Relaxed crystal structures

LaZr3N5 (P-6m2), relaxed in r2SCAN:
{"group": "P-6m2", "cell": {"a": 3.653, "c": 12.239}, "sites": [["La", "1a", 0, 0, 0], ["Zr", "1b", 0, 0, 0.5], ["Zr", "2h", "1/3", "2/3", 0.2717], ["N", "1d", "1/3", "2/3", 0.5], ["N", "2g", 0, 0, 0.3184], ["N", "2h", "1/3", "2/3", 0.1152]]}

LaZr3N5 (Cmcm), relaxed in r2SCAN:
{"group": "Cmcm", "cell": {"a": 3.265, "b": 10.831, "c": 13.751}, "sites": [["La", "4c", 0, 0.5245, 0.25], ["Zr", "4a", 0, 0, 0], ["Zr", "8f", 0, 0.2672, 0.1116], ["N", "4c", 0, 0.1884, 0.25], ["N", "8f", 0, 0.3674, 0.5507], ["N", "8f", 0, 0.1052, 0.6346]]}

LaZr3N5 (C2/m), relaxed in r2SCAN:
{"group": "C2/m", "cell": {"a": 10.809, "b": 3.272, "c": 14.763, "beta": 110.29}, "sites": [["La", "4i", 0.8015, 0, 0.3092], ["Zr", "4i", 0.1589, 0, 0.0577], ["Zr", "4i", 0.4766, 0, 0.168], ["Zr", "4i", 0.6122, 0, 0.4493], ["N", "4i", 0.461, 0, 0.2988], ["N", "4i", 0.1143, 0, 0.1835], ["N", "4i", 0.8097, 0, 0.0965], ["N", "4i", 0.2242, 0, 0.4141], ["N", "2b", 0, 0.5, 0], ["N", "2c", 0, 0, 0.5]]}

LaZr3N5 (Pnma), relaxed in r2SCAN:
{"group": "Pnma", "cell": {"a": 12.196, "b": 5.672, "c": 7.081}, "sites": [["La", "4c", 0.8969, 0.25, 0.8987], ["Zr", "4c", 0.3003, 0.25, 0.1358], ["Zr", "4c", 0.0703, 0.25, 0.3987], ["Zr", "4c", 0.6532, 0.25, 0.684], ["N", "8d", 0.435, 1.0042, 0.1596], ["N", "8d", 0.2192, 0.4973, 0.3489], ["N", "4c", 0.0897, 0.25, 0.0739]]}

LaZr3N5 (Cm), relaxed in r2SCAN:
{"group": "Cm", "cell": {"a": 10.863, "b": 3.298, "c": 8.793, "beta": 124.92}, "sites": [["La", "2a", 0.6331, 0, 0.4114], ["Zr", "2a", -0.0455, 0, -0.0419], ["Zr", "2a", 0.7868, 0, 0.1757], ["Zr", "2a", 0.1162, 0, 0.7426], ["N", "2a", -0.0175, 0, 0.4461], ["N", "2a", 0.1752, 0, 0.2195], ["N", "2a", 0.7275, 0, 0.7259], ["N", "2a", 0.3683, 0, 0.069], ["N", "2a", 0.5383, 0, 0.8674]]}

LaZr3N5 (R3), relaxed in r2SCAN:
{"group": "R3", "cell": {"a": 9.825, "c": 12.655}, "sites": [["La", "9b", 0.1674, 0.9421, 0.7083], ["Zr", "9b", 0.1354, 0.932, 0.2109], ["Zr", "9b", 0.1532, 0.2224, 0.9666], ["Zr", "9b", 0.1673, 0.2124, 0.459], ["N", "3a", 0, 0, 0.3102], ["N", "3a", 0, 0, 0.5449], ["N", "3a", 0, 0, 1.057], ["N", "9b", 0.109, 0.7533, 0.322], ["N", "9b", 0.1419, 0.7492, 0.8306], ["N", "9b", 0.5819, 0.7488, 0.5614], ["N", "9b", 0.6262, 0.7571, 0.0792]]}

ScZr3N5 (R3), no spin, relaxed in r2SCAN:
{"group": "R3", "cell": {"a": 9.491, "c": 11.908}, "sites": [["Sc", "9b", 0.1623, 0.9516, 0.7083], ["Zr", "9b", 0.1692, 0.944, 0.2156], ["Zr", "9b", 0.1726, 0.2254, 0.946], ["Zr", "9b", 0.1574, 0.2097, 0.4586], ["N", "3a", 0, 0, 0.3082], ["N", "3a", 0, 0, 0.5583], ["N", "3a", 0, 0, 0.8363], ["N", "9b", 0.1237, 0.7421, 0.3154], ["N", "9b", 0.1376, 0.7384, 0.8111], ["N", "9b", 0.6219, 0.745, 0.5661], ["N", "9b", 0.6223, 0.749, 0.0633]]}

LaZr3N5 (R3m), relaxed in r2SCAN:
{"group": "R3m", "cell": {"a": 3.499, "c": 34.457}, "sites": [["La", "3a", 0, 0, 0.8843], ["Zr", "3a", 0, 0, 0.7198], ["Zr", "3a", 0, 0, 0.4657], ["Zr", "3a", 0, 0, 0.3062], ["N", "3a", 0, 0, 0.0025], ["N", "3a", 0, 0, 0.3988], ["N", "3a", 0, 0, 0.7834], ["N", "3a", 0, 0, 0.1787], ["N", "3a", 0, 0, 0.6034]]}

ScZr3N5 (Cmcm), no spin, relaxed in r2SCAN:
{"group": "Cmcm", "cell": {"a": 3.152, "b": 10.528, "c": 13.393}, "sites": [["Sc", "4c", 0, 0.5205, 0.25], ["Zr", "4a", 0, 0, 0], ["Zr", "8f", 0, 0.2656, 0.1172], ["N", "4c", 0, 0.1589, 0.25], ["N", "8f", 0, 0.3645, 0.5466], ["N", "8f", 0, 0.1004, 0.6454]]}

ScZr3N5 (Cm), no spin, relaxed in r2SCAN:
{"group": "Cm", "cell": {"a": 10.757, "b": 3.225, "c": 8.111, "beta": 122.58}, "sites": [["Sc", "2a", 0.6331, 0, 0.4114], ["Zr", "2a", -0.0078, 0, -0.0204], ["Zr", "2a", 0.8206, 0, 0.2215], ["Zr", "2a", 0.1739, 0, 0.7712], ["N", "2a", 0.0316, 0, 0.4682], ["N", "2a", 0.212, 0, 0.2785], ["N", "2a", 0.779, 0, 0.7254], ["N", "2a", 0.4056, 0, 0.0943], ["N", "2a", 0.5973, 0, 0.907]]}
